Relaxed structures: β-In0.25Ga1.75O3/β-Al0.5In0.5GaO3 on β-Al0.5In0.5GaO3(010)

Each layer is strained to the substrate's lattice, and an alloy is one ordered cell. In a superlattice, the layers' middles were held while the interfaces relaxed.

Bulk beta-In0.25Ga1.75O3, strained in its (010) plane (In0.25Ga1.75O3), relaxed in r2SCAN:
{"group": "Pm", "cell": {"a": 5.867, "b": 3.078, "c": 12.506, "beta": 102.9}, "sites": [["Ga", "1a", 0.2004, 0, 0.9075], ["Ga", "1a", 0.3232, 0, 0.663], ["Ga", "1a", 0.7843, 0, 0.0831], ["Ga", "1b", 0.214, 0.5, 0.4179], ["Ga", "1b", 0.2988, 0.5, 0.1505], ["Ga", "1b", 0.6837, 0.5, 0.8419], ["Ga", "1b", 0.808, 0.5, 0.6016], ["In", "1a", 0.6822, 0, 0.3423], ["O", "1a", 0.0971, 0, 0.1527], ["O", "1a", 0.2702, 0, 0.5018], ["O", "1a", 0.4358, 0, 0.8273], ["O", "1a", 0.548, 0, 0.1623], ["O", "1a", 0.759, 0, 0.5186], ["O", "1a", 0.8885, 0, 0.836], ["O", "1b", 0.121, 0.5, 0.6674], ["O", "1b", 0.248, 0.5, 0.9907], ["O", "1b", 0.4139, 0.5, 0.3209], ["O", "1b", 0.5688, 0.5, 0.6785], ["O", "1b", 0.7377, 0.5, 0.9999], ["O", "1b", 0.9174, 0.5, 0.3362]]}

A superlattice of the two layers (7 Al, 39 Ga, 10 In and 84 O atoms), relaxed in r2SCAN:
140
Lattice="5.867 0 0 -2.7913 12.1905 0 0 0 21.6191" pbc="T T T"
Ga 4.385 1.02 0.04
In 3.033 4.134 0.003
O 0.186 6.101 0.033
Ga -1.345 11.097 0.042
O 0.174 1.848 0.084
O 2.753 1.957 0.063
O 0.271 10.127 0.054
O 2.862 10.283 0.079
O -1.209 8.16 1.398
O 1.51 3.814 1.549
Ga 0.076 5.003 1.53
Ga 3.046 7.317 1.498
O 1.52 8.38 1.469
Al 1.353 1.819 1.584
O 4.403 4.06 1.558
Al 1.693 10.332 1.58
O -1.293 12.153 1.556
O 1.554 12.18 1.565
Ga 4.394 1.032 3.097
O 0.203 1.832 3.108
O 2.738 1.943 3.09
In 2.999 4.136 3.091
O 0.182 5.941 3.121
O 2.97 6.314 3.067
In 0.067 8.081 3.058
O 0.332 10.247 3.099
O 2.87 10.316 3.103
Ga -1.333 11.148 3.103
O 4.37 0.033 4.648
Al 1.339 1.801 4.648
O 1.503 3.769 4.648
O 4.369 3.998 4.648
Ga 0.049 4.917 4.648
Ga 3.026 7.274 4.648
O -1.294 8.192 4.648
O 1.573 8.422 4.648
Al 1.737 10.389 4.648
O -1.294 12.158 4.648
Ga 4.399 1.035 6.198
O 0.205 1.839 6.198
O 2.737 1.928 6.198
In 2.992 4.097 6.198
O 0.15 5.925 6.198
O 2.926 6.266 6.198
In 0.084 8.093 6.198
O 0.339 10.263 6.198
O 2.871 10.351 6.198
Ga -1.323 11.155 6.198
O 4.36 0.009 7.736
Al 1.349 1.808 7.727
O 1.512 3.778 7.749
O 4.367 4.015 7.746
Ga 0.055 4.918 7.744
Al 1.726 10.363 7.731
Ga 3.027 7.287 7.75
O -1.289 8.208 7.765
O 1.559 8.415 7.757
O -1.296 12.152 7.751
O 0.166 1.847 9.227
O 2.747 1.951 9.249
Ga 4.377 1.013 9.278
In 3.008 4.142 9.304
O 0.175 5.947 9.27
O 2.97 6.32 9.328
In 0.064 8.078 9.347
O 0.329 10.24 9.3
O 2.857 10.302 9.288
Ga -1.343 11.121 9.279
Ga 1.314 1.823 10.808
O 4.413 4.051 10.839
Al 1.685 10.33 10.812
O -1.3 12.101 10.839
O 1.556 12.187 10.829
O 1.526 3.87 10.851
Ga 0.068 5.022 10.865
Ga 3.041 7.318 10.896
O 1.514 8.377 10.931
O -1.218 8.168 11.002
O 0.269 10.123 12.345
O 2.849 10.271 12.322
Ga 4.371 1.003 12.37
O 0.139 1.865 12.37
O 2.761 1.962 12.391
In 3.043 4.134 12.396
O 0.177 6.112 12.365
O 2.975 6.281 12.41
Ga 0.062 8.116 12.436
Ga -1.355 11.071 12.366
O 4.328 0.008 13.924
Ga 1.329 1.823 13.915
O 1.529 3.908 13.928
O 4.448 4.102 13.927
Ga 0.093 5.097 13.919
Ga 3.063 7.324 13.927
O -1.158 8.143 13.944
O 1.451 8.284 13.92
Ga 1.676 10.286 13.899
O -1.316 12.07 13.921
Ga 4.37 1.013 15.463
O 0.143 1.862 15.463
O 2.762 1.978 15.463
In 3.047 4.173 15.463
O 0.185 6.117 15.463
O 3.005 6.322 15.463
Ga 0.046 8.082 15.463
O 0.248 10.085 15.463
O 2.879 10.192 15.463
Ga -1.358 11.063 15.463
O 4.328 -0.001 17.002
Ga 1.333 1.835 17.002
O 1.533 3.912 17.002
O 4.444 4.099 17.002
Ga 0.089 5.094 17.002
Ga 3.061 7.334 17.002
O -1.153 8.135 17.002
O 1.443 8.272 17.002
Ga 1.661 10.263 17.002
O -1.31 12.077 17.002
Ga 4.369 1.014 18.546
O 2.763 1.978 18.548
In 3.047 4.161 18.546
O 0.187 6.119 18.548
O 3.001 6.316 18.537
Ga 0.048 8.094 18.532
O 0.147 1.858 18.554
O 0.249 10.09 18.552
O 2.876 10.206 18.56
Ga -1.355 11.072 18.552
O 4.334 0.026 20.1
Ga 1.317 1.826 20.117
O 1.524 3.899 20.088
O 4.444 4.095 20.09
Ga 0.088 5.098 20.091
Ga 3.064 7.32 20.078
O -1.152 8.132 20.063
O 1.456 8.289 20.095
Ga 1.681 10.296 20.123
O -1.308 12.08 20.096
O 2.976 6.281 21.6
Ga 0.064 8.114 21.574
